Relaxed structures from a DFT study of Pt on Si's site next to interstitial H in Si (Fd-3m)

They can include metastable forms, forms that only their symmetry keeps from distorting, and reference structures, such as a clean host or a free molecule. Many lattices were held, and may come from another functional. Learned potentials proposed many of the starting structures, and made any amorphous part.

A supercell with the defect (1 H, 1 Pt and 63 Si atoms, charge +1), relaxed in r2SCAN:
65
Lattice="10.8884 0 0 0 0 10.8885 0 -10.8885 0" pbc="T T T"
Si 0.722 -10.236 0.657
Si 6.109 -10.187 0.691
Si 3.391 -7.483 0.681
Si 8.849 -7.488 0.661
Si 0.687 -4.765 0.701
Si 6.089 -4.755 0.693
Pt 3.575 -2.016 0.657
Si 8.839 -2.042 0.682
Si 10.214 -8.868 2.033
Si 4.751 -8.836 2.041
Si 10.2 -3.404 2.043
Si 2.069 -0.756 2.031
Si 7.455 -0.697 2.027
Si 2.028 -6.147 2.054
Si 7.485 -6.128 2.052
Si 4.641 -3.482 2.122
Si 3.422 -10.232 3.39
Si 8.841 -10.231 3.379
Si 0.663 -7.504 3.403
Si 6.127 -7.496 3.403
Si 8.848 -4.77 3.407
Si 0.687 -2.063 3.404
Si 6.09 -2.054 3.394
Si 3.364 -4.835 3.472
Si 7.505 -8.855 4.748
Si 10.212 -0.682 4.748
Si 2.027 -8.858 4.757
Si 4.781 -6.14 4.776
Si 10.206 -6.13 4.771
Si 2.029 -3.415 4.785
Si 7.487 -3.413 4.766
Si 4.767 -0.688 4.771
Si 0.67 -10.213 6.121
Si 6.135 -10.2 6.105
Si 3.402 -7.46 6.099
Si 8.844 -7.487 6.126
Si 0.662 -4.761 6.143
Si 6.126 -4.765 6.13
Si 3.392 -2.042 6.122
Si 8.848 -2.022 6.128
Si 4.805 -8.763 7.402
Si 10.202 -8.846 7.486
Si 2.025 -6.116 7.496
Si 7.502 -6.109 7.492
Si 4.752 -3.404 7.473
Si 10.213 -3.392 7.509
Si 2.059 -0.66 7.477
Si 7.481 -0.667 7.48
Si 3.435 -10.076 8.713
Si 8.842 -10.208 8.847
Si 6.135 -7.466 8.838
Si 6.11 -2.054 8.824
Si 0.67 -7.482 8.851
Si 3.422 -4.751 8.87
Si 8.838 -4.741 8.868
Si 0.722 -2.017 8.878
Si 4.798 -0.524 10.047
Si 2.06 -8.838 10.186
Si 7.481 -8.84 10.195
Si 4.767 -6.133 10.215
Si 10.21 -6.107 10.208
Si 7.455 -3.388 10.225
Si 10.204 -0.68 10.21
Si 2.072 -3.391 10.285
H 3.175 -0.845 10.376

A supercell with the defect (1 H, 1 Pt and 215 Si atoms, charge +1), relaxed in PBEsol:
217
Lattice="16.3327 0 0 0 0 16.3327 0 -16.3327 0" pbc="T T T"
Pt 14.426 -1.988 0.627
Si 6.124 -15.655 0.68
Si 11.613 -15.675 0.667
Si 0.661 -15.64 0.697
Si 3.397 -12.934 0.678
Si 8.856 -12.938 0.671
Si 14.288 -12.917 0.671
Si 0.683 -10.207 0.68
Si 6.127 -10.211 0.677
Si 11.564 -10.207 0.682
Si 3.397 -7.481 0.682
Si 8.848 -7.481 0.685
Si 14.287 -7.494 0.689
Si 0.645 -4.755 0.708
Si 6.122 -4.761 0.683
Si 11.592 -4.768 0.706
Si 3.391 -2.039 0.682
Si 8.854 -2.043 0.68
Si 4.754 -14.3 2.036
Si 10.229 -14.301 2.033
Si 15.638 -14.274 2.042
Si 2.043 -11.57 2.038
Si 7.489 -11.579 2.041
Si 12.931 -11.564 2.039
Si 10.201 -8.851 2.043
Si 15.655 -8.852 2.044
Si 4.766 -8.847 2.044
Si 7.484 -6.122 2.042
Si 4.758 -3.4 2.041
Si 10.21 -3.407 2.045
Si 2.008 -0.7 2.04
Si 7.489 -0.684 2.038
Si 12.96 -0.735 2.028
Si 2.033 -6.123 2.055
Si 12.929 -6.149 2.064
Si 15.532 -3.448 2.088
Si 3.386 -15.663 3.393
Si 8.864 -15.663 3.39
Si 14.313 -15.675 3.393
Si 0.683 -12.928 3.404
Si 6.125 -12.943 3.396
Si 11.576 -12.934 3.395
Si 3.41 -10.215 3.401
Si 8.844 -10.216 3.402
Si 14.291 -10.209 3.404
Si 0.683 -7.498 3.41
Si 6.128 -7.489 3.404
Si 11.557 -7.501 3.415
Si 3.404 -4.767 3.406
Si 8.846 -4.767 3.406
Si 0.646 -2.069 3.396
Si 11.593 -2.066 3.404
Si 6.125 -2.044 3.4
Si 14.281 -4.832 3.472
Si 2.04 -14.296 4.76
Si 7.497 -14.3 4.753
Si 12.924 -14.303 4.756
Si 4.772 -11.576 4.76
Si 10.21 -11.574 4.761
Si 15.654 -11.568 4.762
Si 2.052 -8.856 4.764
Si 7.488 -8.851 4.765
Si 12.93 -8.854 4.769
Si 15.664 -6.167 4.804
Si 4.768 -6.128 4.767
Si 10.205 -6.128 4.769
Si 2.035 -3.417 4.763
Si 7.486 -3.403 4.763
Si 12.929 -3.423 4.789
Si 4.759 -0.684 4.754
Si 10.22 -0.685 4.759
Si 15.655 -0.695 4.774
Si 0.684 -15.655 6.126
Si 6.13 -15.658 6.112
Si 11.571 -15.659 6.124
Si 3.407 -12.934 6.119
Si 8.847 -12.934 6.118
Si 14.299 -12.938 6.116
Si 0.684 -10.21 6.124
Si 6.126 -10.211 6.124
Si 11.568 -10.214 6.125
Si 3.405 -7.488 6.126
Si 8.844 -7.489 6.129
Si 14.285 -7.504 6.144
Si 0.683 -4.772 6.135
Si 6.127 -4.765 6.126
Si 11.557 -4.773 6.142
Si 3.399 -2.042 6.119
Si 8.851 -2.045 6.121
Si 14.287 -2.048 6.134
Si 4.775 -14.293 7.474
Si 10.205 -14.291 7.482
Si 15.655 -14.292 7.483
Si 2.049 -11.57 7.48
Si 7.49 -11.57 7.484
Si 12.928 -11.573 7.481
Si 4.766 -8.849 7.487
Si 10.209 -8.848 7.487
Si 15.658 -8.848 7.486
Si 2.05 -6.126 7.493
Si 7.486 -6.126 7.491
Si 12.929 -6.128 7.494
Si 4.766 -3.405 7.486
Si 10.201 -3.403 7.493
Si 15.655 -3.406 7.49
Si 2.047 -0.682 7.484
Si 7.488 -0.682 7.48
Si 12.93 -0.682 7.491
Si 3.415 -15.651 8.835
Si 8.843 -15.651 8.844
Si 14.29 -15.649 8.844
Si 0.685 -12.927 8.838
Si 6.127 -12.93 8.843
Si 11.566 -12.931 8.842
Si 3.404 -10.207 8.847
Si 8.847 -10.207 8.847
Si 14.293 -10.195 8.834
Si 0.682 -7.485 8.848
Si 14.29 -4.764 8.848
Si 0.683 -2.041 8.844
Si 6.126 -2.037 8.849
Si 11.564 -2.041 8.848
Si 6.123 -7.484 8.85
Si 11.565 -7.485 8.853
Si 3.407 -4.761 8.853
Si 8.841 -4.762 8.856
Si 2.057 -14.286 10.189
Si 7.485 -14.29 10.207
Si 12.93 -14.286 10.201
Si 4.768 -11.566 10.205
Si 10.208 -11.567 10.207
Si 15.661 -11.539 10.176
Si 2.046 -8.841 10.209
Si 7.487 -8.844 10.209
Si 12.927 -8.842 10.212
Si 4.767 -6.121 10.215
Si 10.206 -6.121 10.213
Si 15.652 -6.123 10.207
Si 2.042 -3.398 10.209
Si 7.484 -3.402 10.219
Si 12.93 -3.399 10.204
Si 4.763 -0.678 10.209
Si 10.207 -0.676 10.207
Si 15.657 -0.675 10.199
Si 0.688 -15.638 11.544
Si 14.281 -12.872 11.513
Si 6.123 -15.651 11.57
Si 11.567 -15.646 11.565
Si 3.406 -12.927 11.564
Si 8.845 -12.928 11.568
Si 0.682 -10.2 11.565
Si 6.125 -10.204 11.569
Si 11.563 -10.201 11.571
Si 3.403 -7.481 11.573
Si 8.842 -7.477 11.573
Si 14.296 -7.477 11.576
Si 0.682 -4.765 11.566
Si 6.117 -4.754 11.582
Si 11.574 -4.757 11.572
Si 3.394 -2.036 11.572
Si 8.852 -2.032 11.578
Si 14.29 -2.032 11.556
Si 15.687 -14.187 12.827
Si 4.762 -14.288 12.929
Si 10.208 -14.289 12.929
Si 2.056 -11.552 12.923
Si 7.484 -11.566 12.93
Si 12.929 -11.558 12.925
Si 4.77 -8.838 12.931
Si 10.202 -8.84 12.931
Si 15.653 -8.843 12.931
Si 2.037 -6.12 12.936
Si 7.488 -6.113 12.937
Si 12.921 -6.116 12.942
Si 4.749 -3.394 12.941
Si 10.225 -3.396 12.939
Si 15.639 -3.403 12.914
Si 2.03 -0.663 12.928
Si 7.484 -0.678 12.934
Si 12.948 -0.661 12.921
Si 14.326 -15.516 14.154
Si 3.399 -15.651 14.292
Si 8.852 -15.654 14.292
Si 0.689 -12.906 14.277
Si 6.125 -12.931 14.291
Si 11.567 -12.924 14.285
Si 3.413 -10.2 14.291
Si 8.843 -10.203 14.291
Si 14.29 -10.204 14.289
Si 0.682 -7.488 14.294
Si 6.125 -7.475 14.296
Si 11.569 -7.485 14.299
Si 3.382 -4.753 14.304
Si 8.858 -4.753 14.301
Si 14.312 -4.755 14.313
Si 0.663 -2.057 14.279
Si 6.121 -2.04 14.295
Si 11.613 -2.034 14.314
Si 15.648 -0.537 15.508
Si 2.03 -14.288 15.638
Si 12.949 -14.281 15.63
Si 10.209 -11.565 15.648
Si 15.656 -11.56 15.646
Si 7.487 -14.295 15.651
Si 4.764 -11.571 15.651
Si 2.045 -8.846 15.653
Si 7.486 -8.84 15.654
Si 12.93 -8.85 15.655
Si 4.755 -6.116 15.656
Si 10.216 -6.12 15.656
Si 15.655 -6.135 15.668
Si 2.008 -3.396 15.675
Si 7.485 -3.399 15.655
Si 12.96 -3.394 15.708
Si 4.758 -0.68 15.655
Si 10.218 -0.683 15.652
H 13.875 -0.868 15.836

A supercell with the defect (1 H, 1 Pt and 215 Si atoms, charge +1), relaxed in RPBE:
217
Lattice="16.3327 0 0 0 0 16.3327 0 -16.3327 0" pbc="T T T"
Pt 14.445 -1.998 0.637
Si 6.124 -15.655 0.68
Si 11.613 -15.675 0.665
Si 0.66 -15.638 0.695
Si 3.397 -12.934 0.678
Si 8.856 -12.939 0.672
Si 14.288 -12.915 0.671
Si 0.683 -10.207 0.68
Si 6.128 -10.211 0.677
Si 11.564 -10.207 0.681
Si 3.398 -7.483 0.682
Si 8.848 -7.481 0.685
Si 14.287 -7.495 0.689
Si 0.647 -4.759 0.708
Si 6.121 -4.761 0.683
Si 11.589 -4.769 0.709
Si 3.391 -2.039 0.682
Si 8.853 -2.044 0.68
Si 4.754 -14.301 2.036
Si 10.23 -14.302 2.033
Si 15.638 -14.273 2.042
Si 2.043 -11.57 2.038
Si 7.489 -11.58 2.041
Si 12.93 -11.563 2.039
Si 10.2 -8.852 2.043
Si 15.655 -8.852 2.045
Si 4.766 -8.848 2.043
Si 7.483 -6.123 2.042
Si 4.758 -3.4 2.041
Si 10.207 -3.407 2.046
Si 2.007 -0.7 2.038
Si 7.488 -0.684 2.038
Si 12.955 -0.73 2.038
Si 12.927 -6.152 2.064
Si 2.035 -6.126 2.056
Si 15.544 -3.468 2.109
Si 3.384 -15.663 3.392
Si 8.863 -15.663 3.39
Si 14.314 -15.673 3.395
Si 0.683 -12.928 3.404
Si 6.124 -12.944 3.396
Si 11.576 -12.934 3.396
Si 3.41 -10.216 3.401
Si 8.843 -10.217 3.403
Si 14.291 -10.209 3.405
Si 0.683 -7.499 3.411
Si 6.127 -7.489 3.404
Si 11.555 -7.503 3.415
Si 3.404 -4.767 3.406
Si 8.844 -4.768 3.407
Si 0.648 -2.068 3.4
Si 11.59 -2.07 3.407
Si 6.124 -2.043 3.399
Si 14.275 -4.84 3.48
Si 2.04 -14.295 4.76
Si 7.496 -14.3 4.753
Si 12.924 -14.303 4.756
Si 4.772 -11.576 4.76
Si 10.209 -11.575 4.761
Si 15.654 -11.568 4.762
Si 2.052 -8.856 4.765
Si 7.487 -8.851 4.765
Si 12.929 -8.854 4.769
Si 15.664 -6.17 4.807
Si 4.767 -6.128 4.766
Si 10.204 -6.128 4.769
Si 2.036 -3.417 4.765
Si 7.484 -3.403 4.763
Si 12.927 -3.424 4.792
Si 4.758 -0.683 4.754
Si 10.219 -0.685 4.759
Si 15.656 -0.694 4.776
Si 0.684 -15.654 6.126
Si 6.129 -15.657 6.112
Si 11.571 -15.659 6.125
Si 3.407 -12.934 6.119
Si 8.847 -12.934 6.118
Si 14.298 -12.938 6.117
Si 0.684 -10.211 6.124
Si 6.126 -10.211 6.124
Si 11.567 -10.214 6.125
Si 3.405 -7.488 6.126
Si 8.844 -7.489 6.129
Si 14.284 -7.506 6.147
Si 0.682 -4.772 6.136
Si 6.127 -4.765 6.127
Si 11.556 -4.774 6.144
Si 3.4 -2.043 6.12
Si 8.85 -2.046 6.121
Si 14.287 -2.048 6.135
Si 4.775 -14.292 7.475
Si 10.205 -14.292 7.481
Si 15.655 -14.292 7.483
Si 2.049 -11.57 7.48
Si 7.489 -11.57 7.483
Si 12.928 -11.573 7.48
Si 4.766 -8.849 7.487
Si 10.208 -8.848 7.487
Si 15.658 -8.849 7.487
Si 2.05 -6.127 7.493
Si 7.485 -6.126 7.49
Si 12.928 -6.129 7.495
Si 4.766 -3.405 7.486
Si 10.2 -3.403 7.494
Si 15.655 -3.406 7.49
Si 2.047 -0.682 7.484
Si 7.487 -0.682 7.48
Si 12.929 -0.682 7.491
Si 3.415 -15.652 8.835
Si 8.843 -15.651 8.843
Si 14.29 -15.649 8.843
Si 0.685 -12.926 8.837
Si 6.127 -12.93 8.843
Si 11.564 -12.93 8.842
Si 3.404 -10.207 8.847
Si 8.847 -10.207 8.847
Si 14.291 -10.195 8.834
Si 0.682 -7.486 8.849
Si 14.289 -4.764 8.849
Si 0.683 -2.041 8.844
Si 6.126 -2.038 8.849
Si 11.563 -2.041 8.848
Si 6.123 -7.485 8.85
Si 11.564 -7.485 8.853
Si 3.407 -4.762 8.852
Si 8.84 -4.762 8.856
Si 2.058 -14.285 10.189
Si 7.484 -14.29 10.207
Si 12.929 -14.284 10.199
Si 4.768 -11.566 10.205
Si 10.206 -11.567 10.207
Si 15.661 -11.538 10.175
Si 2.046 -8.841 10.208
Si 7.487 -8.844 10.209
Si 12.926 -8.841 10.212
Si 4.766 -6.122 10.215
Si 10.206 -6.121 10.214
Si 15.652 -6.123 10.207
Si 2.042 -3.399 10.208
Si 7.484 -3.402 10.22
Si 12.93 -3.399 10.204
Si 4.763 -0.678 10.209
Si 10.206 -0.676 10.206
Si 15.656 -0.674 10.198
Si 0.688 -15.637 11.543
Si 14.28 -12.87 11.51
Si 6.124 -15.651 11.57
Si 11.565 -15.644 11.562
Si 3.406 -12.927 11.564
Si 8.844 -12.928 11.568
Si 0.682 -10.2 11.565
Si 6.125 -10.204 11.569
Si 11.562 -10.2 11.57
Si 3.403 -7.48 11.573
Si 8.842 -7.478 11.573
Si 14.296 -7.477 11.576
Si 0.683 -4.765 11.566
Si 6.117 -4.755 11.582
Si 11.573 -4.757 11.573
Si 3.395 -2.036 11.572
Si 8.853 -2.033 11.578
Si 14.29 -2.032 11.555
Si 15.688 -14.184 12.823
Si 4.763 -14.288 12.928
Si 10.207 -14.288 12.928
Si 2.057 -11.552 12.922
Si 7.484 -11.566 12.93
Si 12.928 -11.557 12.924
Si 4.77 -8.837 12.931
Si 10.202 -8.839 12.931
Si 15.653 -8.843 12.93
Si 2.038 -6.121 12.935
Si 7.488 -6.113 12.937
Si 12.922 -6.116 12.942
Si 4.749 -3.395 12.941
Si 10.226 -3.396 12.941
Si 15.64 -3.403 12.913
Si 2.03 -0.663 12.927
Si 7.484 -0.679 12.934
Si 12.946 -0.658 12.916
Si 14.318 -15.506 14.145
Si 3.399 -15.651 14.291
Si 8.851 -15.653 14.291
Si 0.689 -12.905 14.277
Si 6.125 -12.931 14.291
Si 11.565 -12.921 14.284
Si 3.413 -10.2 14.29
Si 8.842 -10.202 14.291
Si 14.289 -10.203 14.289
Si 0.683 -7.488 14.294
Si 6.123 -7.474 14.296
Si 11.569 -7.485 14.298
Si 3.381 -4.752 14.304
Si 8.858 -4.753 14.3
Si 14.314 -4.757 14.312
Si 0.662 -2.056 14.277
Si 6.121 -2.04 14.295
Si 11.612 -2.029 14.312
Si 15.653 -0.518 15.489
Si 2.031 -14.287 15.638
Si 12.946 -14.276 15.63
Si 10.207 -11.564 15.648
Si 15.656 -11.559 15.646
Si 7.487 -14.295 15.65
Si 4.764 -11.571 15.651
Si 2.046 -8.847 15.653
Si 7.485 -8.839 15.653
Si 12.929 -8.85 15.655
Si 4.754 -6.115 15.656
Si 10.216 -6.12 15.655
Si 15.656 -6.136 15.667
Si 2.008 -3.396 15.675
Si 7.485 -3.399 15.655
Si 12.954 -3.4 15.701
Si 4.758 -0.68 15.654
Si 10.216 -0.682 15.652
H 13.932 -0.861 15.829
